Relaxed structures from a DFT study of a Si vacancy near the interface of pseudomorphic Si0.75Ge0.25 on Si(001)

They can include metastable forms and reference structures, such as a clean host or a free molecule. Learned potentials proposed many of the starting structures, and made any amorphous part.

A periodic cell (Ge30Si209), relaxed in HSE06:
239
Lattice="12.174 0 0 0 12.174 0 0 0 32.9198" pbc="T T T"
Si 7.914 0.601 0.666
Si 11.565 1.856 0.676
Si 3.039 3.031 0.688
Si 6.676 4.289 0.665
Ge 10.341 5.475 0.699
Si 1.829 6.682 0.689
Si 5.465 7.924 0.681
Ge 9.117 9.136 0.698
Ge 0.632 10.307 0.674
Si 4.273 11.569 0.69
Si 2.407 4.849 2.045
Si 6.105 6.111 2.038
Ge 0.014 0.026 2.077
Si 3.659 1.216 2.064
Ge 7.307 2.445 2.068
Si 10.969 3.632 2.095
Si 9.75 7.31 2.11
Si 1.232 8.476 2.096
Si 4.856 9.739 2.068
Si 8.468 10.982 2.075
Ge 4.249 5.497 3.43
Si 7.909 6.71 3.429
Si 1.867 0.611 3.461
Si 5.467 1.796 3.454
Si 9.162 3.029 3.47
Si 0.604 4.276 3.452
Si 11.582 7.893 3.47
Si 3.041 9.137 3.457
Si 6.666 10.353 3.452
Ge 10.304 11.569 3.491
Si 6.085 0.002 4.838
Si 3.611 7.321 4.839
Si 7.293 8.516 4.787
Si 10.974 9.708 4.827
Si 2.468 10.975 4.823
Si 9.717 1.245 4.895
Ge 1.21 2.435 4.87
Ge 4.868 3.625 4.876
Ge 8.531 4.879 4.853
Si 0.006 6.077 4.856
Si 7.883 0.642 6.228
Si 1.824 6.681 6.229
Ge 5.48 7.884 6.213
Ge 9.133 9.078 6.207
Ge 0.621 10.368 6.228
Si 4.26 11.616 6.208
Si 11.533 1.826 6.277
Si 3.03 3.049 6.293
Si 6.706 4.252 6.271
Si 10.384 5.464 6.256
Si 3.656 1.225 7.633
Si 7.3 2.439 7.633
Si 10.958 3.65 7.649
Si 2.43 4.877 7.636
Si 6.078 6.05 7.639
Si 9.72 7.245 7.629
Si 1.209 8.496 7.593
Ge 4.881 9.787 7.617
Ge 8.538 10.977 7.624
Si 0 0.029 7.654
Si 1.834 0.628 9.007
Si 5.475 1.856 9.001
Si 9.123 3.031 9.011
Si 0.614 4.263 9.016
Si 4.262 5.441 9.011
Si 7.902 6.647 8.992
Ge 11.554 7.913 9.017
Ge 3.003 9.137 9.025
Si 6.712 10.361 9.025
Si 10.376 11.576 9.039
Ge 6.12 0.036 10.412
Si 9.73 1.214 10.386
Si 1.253 2.452 10.38
Si 4.866 3.643 10.412
Si 8.484 4.843 10.375
Si 0.026 6.071 10.404
Ge 3.654 7.257 10.444
Ge 7.312 8.503 10.401
Si 10.952 9.762 10.429
Si 2.376 10.985 10.398
Si 7.961 0.642 11.826
Ge 11.587 1.796 11.769
Si 3.04 3.051 11.791
Si 6.691 4.258 11.784
Ge 10.321 5.507 11.759
Si 1.798 6.656 11.833
Si 5.497 7.871 11.83
Si 9.138 9.163 11.803
Si 0.605 10.338 11.792
Ge 4.22 11.576 11.796
Si 3.606 1.24 13.185
Si 7.341 2.473 13.178
Ge 10.955 3.657 13.211
Si 2.428 4.843 13.202
Si 6.098 6.06 13.195
Si 9.7 7.339 13.166
Si 1.234 8.52 13.152
Ge 4.878 9.71 13.228
Si 8.533 10.974 13.182
Si 0.003 12.13 13.188
Ge 11.551 7.947 14.548
Si 1.812 0.568 14.551
Ge 5.484 1.83 14.553
Si 9.112 3.102 14.612
Si 0.627 4.225 14.596
Si 4.255 5.474 14.554
Si 7.918 6.703 14.561
Si 3.004 9.105 14.591
Si 6.745 10.354 14.59
Si 10.353 11.553 14.555
Si 4.871 3.68 15.945
Si 3.655 7.292 15.935
Si 7.345 8.519 15.943
Si 2.396 10.942 15.941
Ge 9.716 1.215 15.957
Ge 1.189 2.361 16.009
Si 8.549 4.938 15.994
Ge 0.018 6.074 15.975
Si 10.943 9.772 15.971
Si 6.086 12.149 15.954
Si 7.876 0.598 17.345
Si 3.072 3.04 17.321
Si 6.7 4.287 17.298
Si 1.865 6.695 17.345
Si 5.5 7.911 17.265
Si 4.232 11.56 17.272
Si 10.365 5.549 17.424
Si 9.148 9.136 17.351
Si 0.583 10.35 17.35
Si 11.51 1.737 17.45
Si 4.865 9.735 18.599
Si 3.626 1.195 18.659
Si 7.276 2.448 18.66
Si 10.946 3.652 18.701
Si 2.463 4.862 18.677
Si 6.121 6.113 18.657
Si 1.242 8.528 18.694
Si 8.492 10.947 18.707
Si 9.86 7.448 18.848
Si 12.047 12.022 18.868
Si 1.792 0.575 20.029
Si 5.45 1.823 20.015
Si 9.103 3.039 20.023
Si 0.624 4.265 20.019
Si 4.296 5.485 20.019
Si 7.947 6.737 20.029
Si 3.095 9.125 19.982
Si 6.633 10.352 19.983
Si 11.747 8.147 20.313
Si 10.158 11.319 20.335
Si 7.304 8.574 21.349
Si 2.435 10.909 21.345
Si 9.676 1.2 21.389
Si 1.204 2.423 21.373
Si 4.87 3.653 21.374
Si 8.528 4.885 21.374
Si 0.057 6.104 21.386
Si 3.683 7.309 21.365
Si 6.057 12.173 21.364
Si 9.225 9.435 22.414
Si 0.518 10.058 22.42
Si 11.536 1.795 22.703
Si 3.041 3.024 22.72
Si 6.694 4.286 22.724
Si 10.371 5.514 22.702
Si 1.887 6.646 22.747
Si 5.499 7.936 22.727
Si 4.239 11.548 22.725
Si 7.849 0.66 22.751
Si 9.796 7.487 23.88
Si 12.115 12 23.884
Si 1.234 8.492 24.032
Si 8.503 10.99 24.036
Si 3.632 1.195 24.071
Si 7.268 2.475 24.099
Si 10.954 3.655 24.062
Si 2.467 4.833 24.098
Si 6.102 6.115 24.073
Si 4.869 9.742 24.08
Si 1.761 0.523 25.328
Si 7.977 6.787 25.326
Si 5.45 1.828 25.441
Si 9.129 3.058 25.424
Si 0.607 4.25 25.424
Si 4.285 5.478 25.441
Si 11.565 7.929 25.378
Si 3.038 9.134 25.414
Si 6.698 10.349 25.417
Si 10.345 11.555 25.381
Si 1.192 2.379 26.73
Si 8.542 4.928 26.728
Si 6.089 0.002 26.779
Si 9.75 1.216 26.762
Si 4.868 3.652 26.8
Si 12.159 6.094 26.758
Si 3.644 7.306 26.775
Si 7.319 8.53 26.768
Si 10.956 9.741 26.762
Si 2.42 10.952 26.767
Si 7.921 0.609 28.13
Si 11.564 1.821 28.138
Si 3.02 3.019 28.114
Si 6.715 4.287 28.114
Si 10.346 5.486 28.134
Si 1.812 6.701 28.127
Si 5.482 7.913 28.122
Si 9.137 9.138 28.138
Si 0.602 10.346 28.135
Si 4.252 11.566 28.13
Si 3.65 1.218 29.499
Si 7.316 2.448 29.482
Si 10.955 3.655 29.499
Si 2.416 4.859 29.477
Si 6.078 6.088 29.493
Si 9.733 7.306 29.498
Si 1.215 8.524 29.5
Si 4.872 9.736 29.485
Si 8.525 10.963 29.503
Si 0.003 12.172 29.501
Si 1.828 0.607 30.867
Si 5.482 1.837 30.855
Si 9.129 3.042 30.864
Si 0.61 4.264 30.863
Si 4.245 5.472 30.851
Si 7.9 6.7 30.856
Si 11.562 7.909 30.856
Si 3.054 9.123 30.857
Si 6.69 10.353 30.856
Si 10.352 11.574 30.864
Si 6.088 0.005 32.225
Si 9.744 1.221 32.238
Si 1.219 2.437 32.23
Si 4.855 3.655 32.23
Si 8.493 4.869 32.212
Si 0.017 6.097 32.224
Si 3.646 7.297 32.233
Si 7.271 8.519 32.217
Si 10.952 9.736 32.202
Si 2.476 10.958 32.215

A periodic cell (Ge30Si209, charge -2), relaxed in HSE06:
239
Lattice="12.174 0 0 0 12.174 0 0 0 32.9198" pbc="T T T"
Si 7.928 0.617 0.664
Si 11.575 1.872 0.669
Si 3.049 3.049 0.686
Si 6.688 4.306 0.667
Ge 10.354 5.491 0.698
Si 1.843 6.701 0.689
Si 5.483 7.947 0.688
Ge 9.134 9.152 0.696
Ge 0.647 10.323 0.668
Si 4.287 11.587 0.688
Si 2.412 4.861 2.044
Si 6.113 6.124 2.04
Ge 0.02 0.038 2.07
Si 3.666 1.229 2.062
Ge 7.315 2.457 2.067
Si 10.975 3.643 2.093
Si 9.758 7.322 2.11
Si 1.239 8.49 2.095
Si 4.865 9.756 2.071
Si 8.476 10.993 2.074
Ge 4.254 5.501 3.429
Si 7.917 6.716 3.43
Si 1.872 0.616 3.457
Si 5.474 1.8 3.453
Si 9.169 3.033 3.47
Si 0.609 4.28 3.451
Si 11.59 7.898 3.47
Si 3.048 9.142 3.456
Si 6.676 10.36 3.454
Ge 10.313 11.574 3.489
Si 6.087 0.003 4.838
Si 3.611 7.32 4.838
Si 7.294 8.517 4.787
Si 10.974 9.708 4.827
Si 2.468 10.976 4.82
Si 9.719 1.245 4.894
Ge 1.21 2.435 4.867
Ge 4.868 3.626 4.876
Ge 8.533 4.879 4.854
Si 0.006 6.077 4.856
Si 7.885 0.635 6.227
Si 1.824 6.674 6.229
Ge 5.479 7.874 6.21
Ge 9.135 9.07 6.207
Ge 0.622 10.36 6.227
Si 4.26 11.608 6.206
Si 11.533 1.819 6.276
Si 3.03 3.041 6.292
Si 6.707 4.244 6.271
Si 10.385 5.457 6.258
Si 3.65 1.212 7.63
Si 7.297 2.427 7.632
Si 2.424 4.866 7.637
Si 6.073 6.037 7.64
Si 9.715 7.233 7.632
Si 1.202 8.484 7.594
Ge 4.87 9.771 7.612
Ge 8.531 10.964 7.624
Si 12.168 0.017 7.653
Si 10.954 3.639 7.651
Si 1.828 0.61 9.005
Si 5.47 1.835 8.997
Si 9.12 3.011 9.011
Si 0.61 4.245 9.02
Si 4.255 5.421 9.011
Si 7.897 6.627 8.994
Ge 11.549 7.893 9.022
Ge 2.995 9.117 9.025
Si 6.701 10.335 9.018
Si 10.371 11.556 9.038
Ge 6.1 0.002 10.4
Si 9.721 1.189 10.385
Si 1.245 2.427 10.382
Si 4.856 3.617 10.409
Si 8.476 4.817 10.376
Si 0.014 6.048 10.412
Ge 3.639 7.234 10.445
Ge 7.299 8.479 10.402
Si 10.939 9.74 10.432
Si 2.361 10.963 10.397
Si 7.942 0.594 11.807
Ge 11.579 1.763 11.771
Si 3.034 3.018 11.792
Si 6.681 4.221 11.78
Ge 10.308 5.475 11.769
Si 1.787 6.626 11.841
Si 5.481 7.843 11.83
Si 9.124 9.132 11.806
Si 0.593 10.309 11.796
Ge 4.203 11.548 11.796
Si 3.59 1.204 13.194
Si 7.311 2.409 13.154
Ge 10.94 3.617 13.216
Si 2.418 4.803 13.205
Si 6.079 6.024 13.186
Si 9.68 7.307 13.174
Si 1.215 8.488 13.159
Ge 4.855 9.681 13.227
Si 8.514 10.94 13.185
Si 12.161 12.096 13.194
Si 1.796 0.527 14.562
Ge 5.471 1.784 14.565
Si 9.078 3.015 14.576
Si 0.62 4.177 14.6
Si 4.245 5.436 14.557
Si 7.886 6.665 14.559
Ge 11.534 7.906 14.557
Si 2.986 9.071 14.598
Si 6.718 10.321 14.587
Si 10.337 11.509 14.56
Si 8.495 4.838 15.924
Si 3.63 7.25 15.936
Si 7.302 8.489 15.941
Ge 9.704 1.165 15.972
Ge 1.166 2.312 16.03
Si 4.851 3.636 15.952
Ge 0.003 6.02 15.971
Si 10.918 9.73 15.98
Si 2.374 10.902 15.958
Si 6.078 12.105 15.978
Si 3.053 3.004 17.333
Si 6.682 4.237 17.302
Si 10.3 5.403 17.316
Si 5.455 7.891 17.284
Si 9.111 9.068 17.338
Si 4.213 11.525 17.289
Si 7.881 0.527 17.377
Si 1.841 6.677 17.351
Si 0.565 10.287 17.368
Si 11.499 1.656 17.488
Si 4.791 9.705 18.649
Si 3.614 1.165 18.679
Si 7.285 2.404 18.673
Si 10.938 3.594 18.692
Si 2.433 4.834 18.674
Si 6.085 6.074 18.655
Si 9.804 7.251 18.679
Si 1.123 8.448 18.728
Si 8.521 10.877 18.753
Si 12.044 11.938 18.918
Si 5.45 1.806 20.026
Si 9.119 2.987 20.045
Si 0.6 4.255 20.027
Si 4.259 5.478 20.017
Si 7.927 6.698 19.986
Si 2.974 9.131 20.025
Si 6.613 10.324 19.985
Si 1.791 0.544 20.064
Si 11.441 8.094 20.151
Si 10.206 11.161 20.451
Si 0.005 6.154 21.283
Si 7.363 8.564 21.333
Si 9.733 1.14 21.405
Si 1.204 2.421 21.372
Si 4.868 3.655 21.372
Si 8.535 4.871 21.359
Si 3.666 7.324 21.362
Si 6.084 12.166 21.379
Si 2.378 10.922 21.455
Si 9.363 9.478 22.291
Si 0.38 10.341 22.577
Si 11.559 1.828 22.744
Si 3.033 3.063 22.722
Si 6.7 4.298 22.716
Si 10.385 5.543 22.672
Si 1.812 6.749 22.701
Si 5.52 7.959 22.694
Si 4.249 11.577 22.722
Si 7.885 0.668 22.755
Si 9.846 7.54 23.826
Si 1.23 8.644 23.998
Si 8.584 10.987 23.995
Si 3.661 1.242 24.081
Si 7.297 2.495 24.092
Si 10.972 3.708 24.052
Si 2.444 4.922 24.054
Si 6.119 6.146 24.055
Si 4.904 9.77 24.072
Si 0.063 12.16 24.053
Si 8.015 6.836 25.284
Si 1.833 0.656 25.439
Si 5.481 1.868 25.438
Si 9.153 3.097 25.418
Si 0.625 4.306 25.422
Si 4.284 5.525 25.412
Si 11.6 7.987 25.355
Si 3.056 9.165 25.398
Si 6.758 10.38 25.385
Si 10.381 11.62 25.396
Si 8.564 4.978 26.706
Si 0.004 6.153 26.745
Si 7.346 8.561 26.749
Si 6.122 0.026 26.762
Si 9.762 1.26 26.773
Si 1.242 2.487 26.792
Si 4.882 3.703 26.783
Si 3.669 7.35 26.769
Si 10.975 9.785 26.754
Si 2.462 10.992 26.772
Si 7.935 0.649 28.133
Si 11.585 1.869 28.142
Si 6.735 4.333 28.096
Si 10.367 5.526 28.12
Si 1.837 6.741 28.121
Si 5.512 7.943 28.112
Si 9.159 9.171 28.128
Si 0.628 10.383 28.126
Si 4.289 11.595 28.129
Si 3.064 3.095 28.154
Si 0.023 0.033 29.493
Si 3.677 1.252 29.496
Si 7.324 2.489 29.474
Si 10.968 3.696 29.498
Si 2.445 4.921 29.501
Si 6.101 6.123 29.49
Si 9.751 7.339 29.492
Si 1.236 8.56 29.495
Si 4.9 9.763 29.483
Si 8.541 10.994 29.497
Si 11.581 7.935 30.85
Si 1.849 0.636 30.86
Si 5.5 1.869 30.858
Si 9.14 3.073 30.858
Si 0.627 4.297 30.863
Si 4.273 5.516 30.866
Si 7.921 6.726 30.854
Si 3.076 9.151 30.852
Si 6.712 10.378 30.857
Si 10.371 11.601 30.856
Si 6.104 0.029 32.223
Si 9.754 1.245 32.23
Si 1.231 2.461 32.224
Si 4.866 3.682 32.233
Si 8.505 4.892 32.213
Si 0.03 6.123 32.224
Si 3.664 7.332 32.243
Si 7.288 8.54 32.218
Si 10.966 9.759 32.196
Si 2.492 10.983 32.21

A periodic cell (Ge30Si209, charge -1, net moment 1 μB), relaxed in HSE06:
239
Lattice="12.174 0 0 0 12.174 0 0 0 32.9198" pbc="T T T"
Si 7.914 0.615 0.666
Si 11.564 1.87 0.672
Si 3.037 3.047 0.689
Si 6.676 4.303 0.668
Ge 10.341 5.49 0.697
Si 1.83 6.699 0.689
Si 5.468 7.942 0.686
Ge 9.119 9.15 0.697
Ge 0.632 10.322 0.671
Si 4.272 11.583 0.691
Si 2.402 4.861 2.045
Si 6.101 6.123 2.039
Ge 0.009 0.038 2.073
Si 3.655 1.228 2.064
Ge 7.303 2.456 2.068
Si 10.964 3.644 2.093
Si 9.747 7.322 2.109
Si 1.228 8.49 2.096
Si 4.853 9.753 2.071
Si 8.465 10.993 2.075
Ge 4.244 5.504 3.429
Si 7.905 6.718 3.429
Si 1.862 0.618 3.458
Si 5.463 1.802 3.454
Si 9.158 3.036 3.469
Si 0.599 4.284 3.451
Si 11.578 7.901 3.469
Si 3.037 9.144 3.457
Si 6.664 10.361 3.453
Ge 10.301 11.576 3.49
Si 6.077 0.006 4.839
Si 3.603 7.324 4.839
Si 7.285 8.521 4.787
Si 10.966 9.712 4.827
Si 2.46 10.98 4.821
Si 9.71 1.25 4.894
Ge 1.202 2.44 4.867
Ge 4.86 3.63 4.876
Ge 8.523 4.884 4.853
Si 12.172 6.082 4.855
Si 7.876 0.643 6.227
Si 1.816 6.68 6.229
Ge 5.471 7.882 6.211
Ge 9.126 9.078 6.207
Ge 0.613 10.367 6.227
Si 4.252 11.614 6.207
Si 11.525 1.826 6.274
Si 3.021 3.049 6.291
Si 6.698 4.252 6.27
Si 10.376 5.465 6.255
Si 3.644 1.222 7.631
Si 7.29 2.437 7.631
Si 10.947 3.648 7.647
Si 2.418 4.874 7.636
Si 6.067 6.047 7.639
Si 9.709 7.243 7.629
Si 1.196 8.492 7.593
Ge 4.864 9.78 7.616
Ge 8.524 10.974 7.623
Si 12.161 0.026 7.651
Si 1.821 0.621 9.003
Si 5.463 1.849 8.998
Si 9.115 3.023 9.008
Si 0.602 4.257 9.015
Si 4.25 5.433 9.011
Si 7.892 6.64 8.992
Ge 11.542 7.905 9.02
Ge 2.988 9.126 9.027
Si 6.695 10.351 9.02
Si 10.364 11.569 9.036
Ge 6.098 0.021 10.404
Si 9.716 1.203 10.382
Si 1.237 2.441 10.376
Si 4.853 3.633 10.411
Si 8.474 4.831 10.372
Si 0.009 6.06 10.408
Ge 3.633 7.242 10.448
Ge 7.296 8.495 10.399
Si 10.936 9.754 10.429
Si 2.356 10.976 10.395
Si 7.941 0.617 11.811
Ge 11.574 1.777 11.767
Si 3.023 3.037 11.785
Si 6.684 4.241 11.78
Ge 10.306 5.49 11.766
Si 1.778 6.634 11.843
Si 5.479 7.86 11.825
Si 9.122 9.151 11.803
Si 0.588 10.326 11.793
Ge 4.196 11.568 11.794
Si 3.577 1.229 13.186
Si 7.316 2.436 13.162
Ge 10.936 3.631 13.211
Si 2.405 4.81 13.211
Si 6.088 6.048 13.183
Si 9.68 7.326 13.166
Si 1.214 8.505 13.153
Ge 4.857 9.701 13.219
Si 8.517 10.961 13.182
Si 12.158 12.113 13.193
Ge 5.457 1.814 14.547
Si 4.249 5.452 14.536
Ge 11.532 7.929 14.548
Si 1.79 0.549 14.564
Si 9.086 3.042 14.59
Si 0.606 4.166 14.615
Si 7.893 6.704 14.562
Si 2.987 9.092 14.587
Si 6.718 10.35 14.58
Si 10.336 11.536 14.562
Si 4.838 3.661 15.939
Si 8.494 4.877 15.928
Si 3.663 7.273 15.907
Si 7.329 8.539 15.948
Si 2.388 10.926 15.948
Ge 9.692 1.181 15.987
Ge 0.002 6.039 15.951
Si 10.927 9.754 15.976
Si 6.064 12.141 15.95
Ge 1.129 2.292 16.072
Si 3.043 3.012 17.323
Si 6.667 4.27 17.288
Si 10.312 5.433 17.319
Si 1.882 6.649 17.294
Si 5.48 7.922 17.269
Si 4.225 11.543 17.279
Si 7.843 0.561 17.359
Si 9.114 9.204 17.366
Si 0.576 10.325 17.353
Si 11.455 1.601 17.568
Si 7.269 2.446 18.649
Si 6.087 6.106 18.642
Si 9.751 7.317 18.638
Si 1.264 8.473 18.614
Si 4.873 9.743 18.636
Si 3.619 1.181 18.661
Si 10.908 3.603 18.699
Si 2.439 4.84 18.67
Si 8.628 11.064 18.809
Si 11.994 11.826 19.048
Si 1.787 0.568 20.035
Si 5.448 1.826 20.013
Si 0.588 4.264 20.007
Si 4.266 5.489 20.007
Si 7.917 6.729 19.995
Si 11.597 7.957 19.964
Si 3.055 9.143 19.999
Si 6.705 10.393 19.97
Si 9.08 3.024 20.051
Si 11.139 10.063 20.975
Si 9.72 1.062 21.174
Si 0.007 6.125 21.345
Si 7.338 8.588 21.324
Si 6.105 0.02 21.365
Si 1.191 2.43 21.363
Si 4.861 3.664 21.364
Si 8.507 4.898 21.352
Si 3.679 7.328 21.355
Si 2.506 10.974 21.389
Si 9.261 9.337 22.482
Si 11.478 1.811 22.623
Si 0.623 10.397 22.648
Si 7.95 0.668 22.667
Si 3.025 3.062 22.709
Si 6.69 4.294 22.716
Si 10.348 5.522 22.69
Si 1.839 6.724 22.703
Si 5.518 7.956 22.701
Si 4.306 11.596 22.737
Si 9.784 7.448 23.933
Si 12.172 0.041 24.023
Si 10.95 3.663 24.021
Si 1.213 8.566 24.031
Si 8.554 11.008 24.004
Si 3.656 1.248 24.073
Si 7.312 2.463 24.053
Si 2.437 4.896 24.065
Si 6.098 6.13 24.062
Si 4.897 9.764 24.075
Si 7.962 6.783 25.348
Si 1.815 0.641 25.408
Si 5.488 1.86 25.419
Si 9.137 3.079 25.406
Si 0.597 4.282 25.401
Si 4.268 5.514 25.419
Si 11.567 7.958 25.39
Si 3.043 9.169 25.403
Si 6.74 10.376 25.397
Si 10.36 11.601 25.398
Si 8.542 4.934 26.733
Si 6.105 0.025 26.763
Si 9.748 1.25 26.77
Si 1.218 2.468 26.774
Si 4.877 3.686 26.777
Si 12.166 6.12 26.755
Si 3.647 7.341 26.768
Si 7.327 8.555 26.765
Si 10.963 9.776 26.767
Si 2.435 10.991 26.769
Si 7.921 0.639 28.133
Si 11.57 1.857 28.14
Si 3.049 3.075 28.135
Si 6.713 4.309 28.113
Si 10.35 5.508 28.129
Si 1.821 6.726 28.125
Si 5.487 7.941 28.117
Si 9.143 9.162 28.138
Si 0.614 10.376 28.134
Si 4.27 11.592 28.125
Si 0.008 0.027 29.498
Si 3.659 1.245 29.495
Si 7.309 2.472 29.486
Si 10.956 3.682 29.503
Si 2.433 4.901 29.493
Si 6.082 6.115 29.489
Si 9.738 7.328 29.495
Si 1.22 8.548 29.497
Si 4.877 9.761 29.485
Si 8.526 10.988 29.501
Si 1.835 0.63 30.863
Si 5.482 1.857 30.862
Si 9.127 3.064 30.863
Si 0.616 4.288 30.863
Si 4.257 5.504 30.863
Si 7.903 6.721 30.854
Si 11.566 7.929 30.853
Si 3.058 9.145 30.855
Si 6.694 10.373 30.857
Si 10.355 11.596 30.86
Si 6.088 0.022 32.227
Si 9.742 1.24 32.235
Si 1.22 2.456 32.228
Si 4.854 3.675 32.234
Si 8.491 4.888 32.213
Si 0.019 6.116 32.224
Si 3.65 7.324 32.24
Si 7.273 8.537 32.217
Si 10.953 9.755 32.198
Si 2.477 10.978 32.213

A periodic cell (Ge30Si209, charge -3, net moment 1 μB), relaxed in HSE06:
239
Lattice="12.174 0 0 0 12.174 0 0 0 32.9198" pbc="T T T"
Si 7.909 0.617 0.664
Si 11.555 1.875 0.672
Si 3.029 3.048 0.69
Si 6.668 4.306 0.666
Ge 10.331 5.493 0.694
Si 1.822 6.7 0.692
Si 5.463 7.945 0.688
Ge 9.114 9.152 0.696
Ge 0.624 10.323 0.673
Si 4.265 11.585 0.694
Si 2.398 4.862 2.046
Si 6.1 6.124 2.04
Ge 0.006 0.042 2.074
Si 3.652 1.23 2.066
Ge 7.302 2.459 2.067
Si 10.96 3.648 2.093
Si 9.744 7.324 2.112
Si 1.225 8.49 2.1
Si 4.851 9.755 2.074
Si 8.463 10.995 2.075
Ge 4.244 5.502 3.429
Si 7.906 6.716 3.43
Si 1.862 0.616 3.459
Si 5.464 1.801 3.453
Si 9.16 3.035 3.47
Si 0.598 4.282 3.451
Si 11.578 7.897 3.473
Si 3.037 9.142 3.46
Si 6.666 10.359 3.454
Ge 10.301 11.574 3.492
Si 6.084 0.006 4.837
Si 3.607 7.322 4.84
Si 7.292 8.519 4.787
Si 10.972 9.71 4.828
Si 2.465 10.977 4.822
Si 9.716 1.249 4.894
Ge 1.206 2.438 4.868
Ge 4.866 3.628 4.877
Ge 8.531 4.882 4.854
Si 0.003 6.078 4.857
Si 7.886 0.636 6.226
Si 1.823 6.674 6.232
Ge 5.48 7.876 6.212
Ge 9.136 9.069 6.209
Ge 0.622 10.361 6.231
Si 4.26 11.61 6.206
Si 11.533 1.82 6.278
Si 3.03 3.043 6.294
Si 6.707 4.246 6.272
Si 10.386 5.456 6.261
Si 3.657 1.216 7.631
Si 7.305 2.43 7.631
Si 2.431 4.868 7.638
Si 6.081 6.04 7.641
Si 9.723 7.233 7.634
Si 1.209 8.485 7.596
Ge 4.88 9.776 7.614
Ge 8.541 10.969 7.624
Si 0 0.021 7.656
Si 10.963 3.64 7.654
Si 1.837 0.614 9.007
Si 5.481 1.838 8.994
Si 9.131 3.011 9.011
Si 0.623 4.244 9.023
Si 4.267 5.424 9.009
Si 7.909 6.626 8.994
Ge 11.559 7.892 9.026
Ge 3.006 9.121 9.025
Si 6.715 10.339 9.018
Si 10.381 11.558 9.041
Ge 6.123 0.011 10.4
Si 9.738 1.193 10.387
Si 1.267 2.429 10.389
Si 4.875 3.622 10.407
Si 8.492 4.817 10.378
Si 0.031 6.046 10.415
Ge 3.658 7.238 10.444
Ge 7.321 8.482 10.397
Si 10.956 9.742 10.434
Si 2.377 10.969 10.398
Si 7.963 0.6 11.815
Ge 11.599 1.765 11.774
Si 3.064 3.022 11.798
Si 6.701 4.218 11.784
Ge 10.326 5.471 11.774
Si 1.81 6.627 11.839
Si 5.509 7.846 11.823
Si 9.144 9.134 11.808
Si 0.613 10.312 11.797
Ge 4.225 11.556 11.791
Si 3.638 1.212 13.2
Si 7.341 2.416 13.169
Ge 10.961 3.615 13.226
Si 2.446 4.809 13.206
Si 6.105 6.026 13.179
Si 9.704 7.308 13.173
Si 1.241 8.489 13.157
Ge 4.89 9.688 13.21
Si 8.544 10.945 13.186
Si 0.017 12.101 13.197
Si 1.838 0.544 14.548
Ge 5.521 1.774 14.598
Si 9.107 3.01 14.602
Si 0.648 4.18 14.598
Si 4.28 5.438 14.554
Si 7.911 6.663 14.556
Ge 11.557 7.912 14.555
Si 3.029 9.074 14.576
Si 6.745 10.33 14.583
Si 10.366 11.517 14.563
Si 8.521 4.846 15.937
Si 3.668 7.259 15.925
Si 7.322 8.491 15.921
Si 2.444 10.916 15.917
Ge 9.739 1.156 16.002
Ge 1.2 2.319 16.025
Si 4.891 3.646 15.959
Ge 0.02 6.022 15.968
Si 10.954 9.737 15.978
Si 6.163 12.095 16.023
Si 3.084 3.027 17.325
Si 6.723 4.22 17.324
Si 10.329 5.394 17.335
Si 1.874 6.678 17.325
Si 5.49 7.892 17.282
Si 9.117 9.09 17.314
Si 0.634 10.349 17.308
Si 4.264 11.533 17.287
Si 7.982 0.45 17.469
Si 11.554 1.648 17.493
Si 9.77 7.268 18.645
Si 1.202 8.505 18.64
Si 4.859 9.717 18.649
Si 3.68 1.197 18.658
Si 7.353 2.374 18.688
Si 10.953 3.575 18.705
Si 2.443 4.852 18.674
Si 6.107 6.069 18.658
Si 8.718 10.801 18.894
Si 12.097 11.934 18.909
Si 1.83 0.628 19.995
Si 5.499 1.808 20.023
Si 0.579 4.339 20.024
Si 4.267 5.489 20.017
Si 7.938 6.672 20.013
Si 11.465 8.208 19.988
Si 3.014 9.161 20.002
Si 6.696 10.308 19.992
Si 9.184 2.873 20.09
Si 10.66 10.643 20.69
Si 12.111 6.266 21.292
Si 9.842 0.924 21.378
Si 1.191 2.474 21.357
Si 4.874 3.655 21.365
Si 8.546 4.806 21.352
Si 3.633 7.334 21.355
Si 7.301 8.515 21.377
Si 2.432 11.005 21.38
Si 6.121 12.155 21.37
Si 9.206 9.367 22.478
Si 0.41 10.503 22.482
Si 7.935 0.641 22.73
Si 11.532 1.871 22.72
Si 3.023 3.083 22.708
Si 6.697 4.285 22.717
Si 10.34 5.564 22.683
Si 1.771 6.773 22.683
Si 5.459 7.936 22.713
Si 4.271 11.595 22.714
Si 9.734 7.482 23.92
Si 1.112 8.673 23.926
Si 0.009 0.049 24.049
Si 10.949 3.729 24.045
Si 2.406 4.934 24.042
Si 3.644 1.254 24.067
Si 7.296 2.464 24.07
Si 6.077 6.121 24.064
Si 4.856 9.77 24.071
Si 8.494 10.973 24.058
Si 7.937 6.793 25.348
Si 2.965 9.195 25.35
Si 1.815 0.651 25.427
Si 5.467 1.868 25.426
Si 9.128 3.099 25.41
Si 0.596 4.314 25.417
Si 4.238 5.523 25.41
Si 11.539 7.988 25.355
Si 6.681 10.38 25.431
Si 10.337 11.611 25.396
Si 8.517 4.947 26.735
Si 12.152 6.16 26.744
Si 3.604 7.368 26.734
Si 6.07 0.036 26.784
Si 9.733 1.261 26.768
Si 1.208 2.484 26.778
Si 4.848 3.697 26.776
Si 7.292 8.555 26.775
Si 10.941 9.787 26.761
Si 2.422 10.996 26.774
Si 7.904 0.65 28.132
Si 11.556 1.868 28.137
Si 3.032 3.086 28.145
Si 6.689 4.317 28.112
Si 10.336 5.526 28.118
Si 1.804 6.745 28.121
Si 5.446 7.949 28.108
Si 9.121 9.171 28.133
Si 0.594 10.384 28.131
Si 4.245 11.598 28.143
Si 12.167 0.037 29.497
Si 3.638 1.254 29.505
Si 7.29 2.481 29.486
Si 10.943 3.698 29.495
Si 2.417 4.918 29.492
Si 6.053 6.125 29.484
Si 9.722 7.339 29.492
Si 1.207 8.562 29.498
Si 4.861 9.765 29.491
Si 8.511 10.997 29.499
Si 7.885 6.729 30.846
Si 1.817 0.637 30.869
Si 5.468 1.861 30.865
Si 9.114 3.075 30.857
Si 0.602 4.297 30.86
Si 4.241 5.51 30.867
Si 11.553 7.935 30.851
Si 3.044 9.152 30.862
Si 6.683 10.377 30.858
Si 10.343 11.603 30.858
Si 6.079 0.026 32.228
Si 9.732 1.249 32.23
Si 1.207 2.466 32.228
Si 4.843 3.679 32.235
Si 8.478 4.896 32.206
Si 0.008 6.123 32.223
Si 3.639 7.33 32.245
Si 7.264 8.541 32.216
Si 10.944 9.761 32.195
Si 2.467 10.985 32.217
